Relaxed structures: Fm-3m NbN(100) on F-43m GaP(110)

11 cells of NbN(100) on 5 of GaP(110), with [01-2] along [1-11]; the film is strained by +2.7% and −4.7% in the plane and +0.7% along its normal. The learned potential PET-MAD placed the film on the substrate, for up to three pairs of terminations. DFT then relaxed up to 6 Å on each side of the interface, with the rest of the substrate held and the rest of the film rigid, and the same atoms of each slab alone.

The strained slab of Fm-3m NbN(100) alone (66 N and 66 Nb atoms), relaxed in r2SCAN+rVV10:
132
Lattice="-7.6854 5.4344 0 -3.8427 -10.8689 0 0 0 25.6" pbc="T T F"
N -10.773 -3.436 7.029
N -5.906 0.583 7.045
N -7.301 -8.342 7.056
N -4.844 -6.34 7.062
N -9.014 -5.861 7.085
N -6.584 -3.858 7.149
N -8.343 -1.399 7.125
N -1.69 0.142 7.093
N -7.648 3.074 7.136
N -2.396 -4.331 7.215
N -4.135 -1.893 7.158
Nb -5.171 -8.556 7.412
Nb -2.772 -6.747 7.431
Nb -6.951 -6.222 7.44
Nb -11.104 -5.588 7.446
Nb -8.68 -3.657 7.447
Nb -3.818 0.347 7.438
Nb -5.564 2.755 7.441
Nb -4.505 -4.183 7.463
Nb -2.034 -2.016 7.457
Nb -6.218 -1.617 7.454
Nb -8 0.797 7.459
Nb -7.252 -8.113 9.357
Nb -4.799 -6.107 9.371
Nb -8.996 -5.714 9.397
Nb -2.359 -4.338 9.436
Nb -6.532 -3.731 9.415
Nb -10.738 -3.215 9.351
Nb -4.103 -1.647 9.432
Nb -8.309 -1.157 9.396
Nb -1.677 0.076 9.409
Nb -5.853 0.654 9.393
Nb -7.601 3.295 9.426
N -5.164 -8.478 9.503
N -2.732 -6.504 9.586
N -6.894 -5.932 9.577
N -11.087 -5.387 9.568
N -4.425 -3.901 9.581
N -8.639 -3.465 9.564
N -2.045 -2.129 9.581
N -6.225 -1.53 9.589
N -3.732 0.548 9.562
N -7.921 1.05 9.573
N -5.518 2.908 9.561
N -7.274 -8.27 11.621
N -4.833 -6.296 11.633
N -9.018 -5.821 11.648
N -10.774 -3.346 11.614
N -8.329 -1.355 11.65
N -5.885 0.589 11.639
N -2.397 -4.37 11.677
N -6.585 -3.862 11.657
N -4.129 -1.843 11.661
N -1.688 0.094 11.652
N -7.621 3.101 11.659
Nb -5.185 -8.565 11.842
Nb -11.116 -5.561 11.84
Nb -8.678 -3.606 11.837
Nb -3.781 0.373 11.835
Nb -2.751 -6.62 11.875
Nb -6.934 -6.105 11.869
Nb -4.485 -4.099 11.859
Nb -2.043 -2.168 11.857
Nb -6.238 -1.662 11.85
Nb -7.977 0.843 11.85
Nb -5.533 2.781 11.855
Nb -2.995 -8.39 13.933
N -5.091 -8.143 13.933
Nb -7.187 -7.896 13.933
N -2.645 -6.167 13.933
Nb -4.741 -5.92 13.933
N -6.837 -5.673 13.933
Nb -8.933 -5.426 13.933
N -11.029 -5.179 13.933
Nb -2.296 -3.944 13.933
N -4.392 -3.697 13.933
Nb -6.488 -3.45 13.933
N -8.584 -3.203 13.933
N -1.947 -1.721 13.933
Nb -4.043 -1.474 13.933
N -6.139 -1.227 13.933
Nb -8.235 -0.979 13.933
Nb -1.597 0.503 13.933
N -3.693 0.75 13.933
Nb -5.789 0.997 13.933
N -7.885 1.244 13.933
N -5.44 3.22 13.933
Nb -7.536 3.467 13.933
N -2.991 -8.379 16.102
N -7.183 -7.885 16.102
N -4.738 -5.909 16.102
N -8.93 -5.415 16.102
N -2.292 -3.933 16.102
N -6.485 -3.439 16.102
N -4.039 -1.463 16.102
N -8.231 -0.969 16.102
N -1.594 0.513 16.102
N -5.786 1.007 16.102
N -7.533 3.478 16.102
Nb -5.087 -8.134 16.308
Nb -2.641 -6.158 16.308
Nb -6.834 -5.664 16.308
Nb -11.026 -5.17 16.308
Nb -4.388 -3.688 16.308
Nb -8.58 -3.194 16.308
Nb -1.943 -1.712 16.308
Nb -6.135 -1.218 16.308
Nb -3.69 0.759 16.308
Nb -7.882 1.253 16.308
Nb -5.436 3.229 16.308
Nb -2.989 -8.396 18.23
Nb -7.181 -7.902 18.23
Nb -4.736 -5.926 18.23
Nb -8.928 -5.431 18.23
Nb -2.291 -3.949 18.23
Nb -6.483 -3.455 18.23
Nb -4.037 -1.479 18.23
Nb -8.229 -0.985 18.23
Nb -1.592 0.497 18.23
Nb -5.784 0.991 18.23
Nb -7.531 3.461 18.23
N -5.083 -8.143 18.518
N -2.638 -6.167 18.518
N -6.83 -5.673 18.518
N -11.022 -5.179 18.518
N -4.384 -3.697 18.518
N -8.576 -3.203 18.518
N -1.939 -1.721 18.518
N -6.131 -1.227 18.518
N -3.686 0.75 18.518
N -7.878 1.244 18.518
N -5.432 3.22 18.518
